Relaxed crystal structures

Li3CaCuN2 (Imma), relaxed in HSE06:
{"group": "Imma", "cell": {"a": 3.643, "b": 3.777, "c": 25.897}, "sites": [["Li", "4e", 0, 0.25, 0.0221], ["Li", "4e", 0, 0.25, 0.2284], ["Li", "4e", 0, 0.25, 0.6924], ["Ca", "4e", 0, 0.25, 0.1262], ["Cu", "4e", 0, 0.25, 0.558], ["N", "4e", 0, 0.25, 0.3094], ["N", "4e", 0, 0.25, 0.9393]]}

Li5CuN2 (Pmmm), relaxed in HSE06:
{"group": "Pmmm", "cell": {"a": 3.629, "b": 6.284, "c": 3.728}, "sites": [["N", "1a", 0, 0, 0], ["N", "1f", 0.5, 0.5, 0], ["Cu", "1c", 0, 0, 0.5], ["Li", "1h", 0.5, 0.5, 0.5], ["Li", "2m", 0, 0.3367, 0], ["Li", "2o", 0.5, 0.1704, 0]]}

Li2CuN (P6/mmm), relaxed in HSE06:
{"group": "P6/mmm", "cell": {"a": 3.677, "c": 3.675}, "sites": [["N", "1a", 0, 0, 0], ["Cu", "1b", 0, 0, 0.5], ["Li", "2c", "1/3", "2/3", 0]]}

NaLi4CuN2 (P6/mmm), relaxed in HSE06:
{"group": "P6/mmm", "cell": {"a": 3.645, "c": 8.286}, "sites": [["Cu", "1a", 0, 0, 0], ["Na", "1b", 0, 0, 0.5], ["N", "2e", 0, 0, 0.2258], ["Li", "4h", "1/3", "2/3", 0.209]]}

Li3MgCuN2 (Imma), relaxed in HSE06:
{"group": "Imma", "cell": {"a": 3.576, "b": 3.679, "c": 23.789}, "sites": [["Li", "4e", 0, 0.25, 0.0244], ["Li", "4e", 0, 0.25, 0.2286], ["Li", "4e", 0, 0.25, 0.6778], ["Mg", "4e", 0, 0.25, 0.1282], ["Cu", "4e", 0, 0.25, 0.561], ["N", "4e", 0, 0.25, 0.3154], ["N", "4e", 0, 0.25, 0.93]]}

Li4Ca2CuN3 (Cmmm), relaxed in HSE06:
{"group": "Cmmm", "cell": {"a": 3.629, "b": 19.463, "c": 3.833}, "sites": [["N", "2a", 0, 0, 0], ["Cu", "2b", 0.5, 0, 0], ["Ca", "4j", 0, 0.0854, 0.5], ["N", "4j", 0, 0.3291, 0.5], ["Li", "4i", 0, 0.3269, 0], ["Li", "4j", 0, 0.2211, 0.5]]}

NaLi3Cu2N2 (Pmm2), relaxed in HSE06:
{"group": "Pmm2", "cell": {"a": 3.685, "b": 3.646, "c": 7.753}, "sites": [["N", "1a", 0, 0, 0], ["N", "1c", 0.5, 0, 0.412], ["Cu", "1b", 0, 0.5, -0.0145], ["Cu", "1d", 0.5, 0.5, 0.4326], ["Li", "1c", 0.5, 0, 0.1538], ["Li", "1a", 0, 0, 0.309], ["Na", "1a", 0, 0, 0.6264], ["Li", "1c", 0.5, 0, 0.8838]]}

Li2CuN (P-3m1), relaxed in HSE06:
{"group": "P-3m1", "cell": {"a": 3.661, "c": 3.679}, "sites": [["Li", "2d", "1/3", "2/3", 0.4241], ["Cu", "1a", 0, 0, 0], ["N", "1b", 0, 0, 0.5]]}

Li2CuN (P63/mmc), relaxed in HSE06:
{"group": "P6_3/mmc", "cell": {"a": 3.665, "c": 7.363}, "sites": [["N", "2a", 0, 0, 0], ["Cu", "2b", 0, 0, 0.25], ["Li", "4f", "1/3", "2/3", 0.0245]]}

Li2CuN (Cmcm), relaxed in HSE06:
{"group": "Cmcm", "cell": {"a": 3.732, "b": 9.187, "c": 4.949}, "sites": [["Cu", "4a", 0, 0, 0], ["N", "4c", 0, 0.1557, 0.25], ["Li", "8f", 0, 0.3183, 0.9772]]}

Li2CuN (C2/m), relaxed in HSE06:
{"group": "C2/m", "cell": {"a": 9.369, "b": 3.701, "c": 7.862, "beta": 110.76}, "sites": [["N", "2a", 0, 0, 0], ["N", "4i", 0.7976, 0, 0.333], ["Cu", "4i", 0.8982, 0, 0.1615], ["Cu", "2c", 0, 0, 0.5], ["Li", "4i", 0.6763, 0, 0.4946], ["Li", "4i", 0.5913, 0, 0.1333], ["Li", "4i", 0.2307, 0, 0.1993]]}
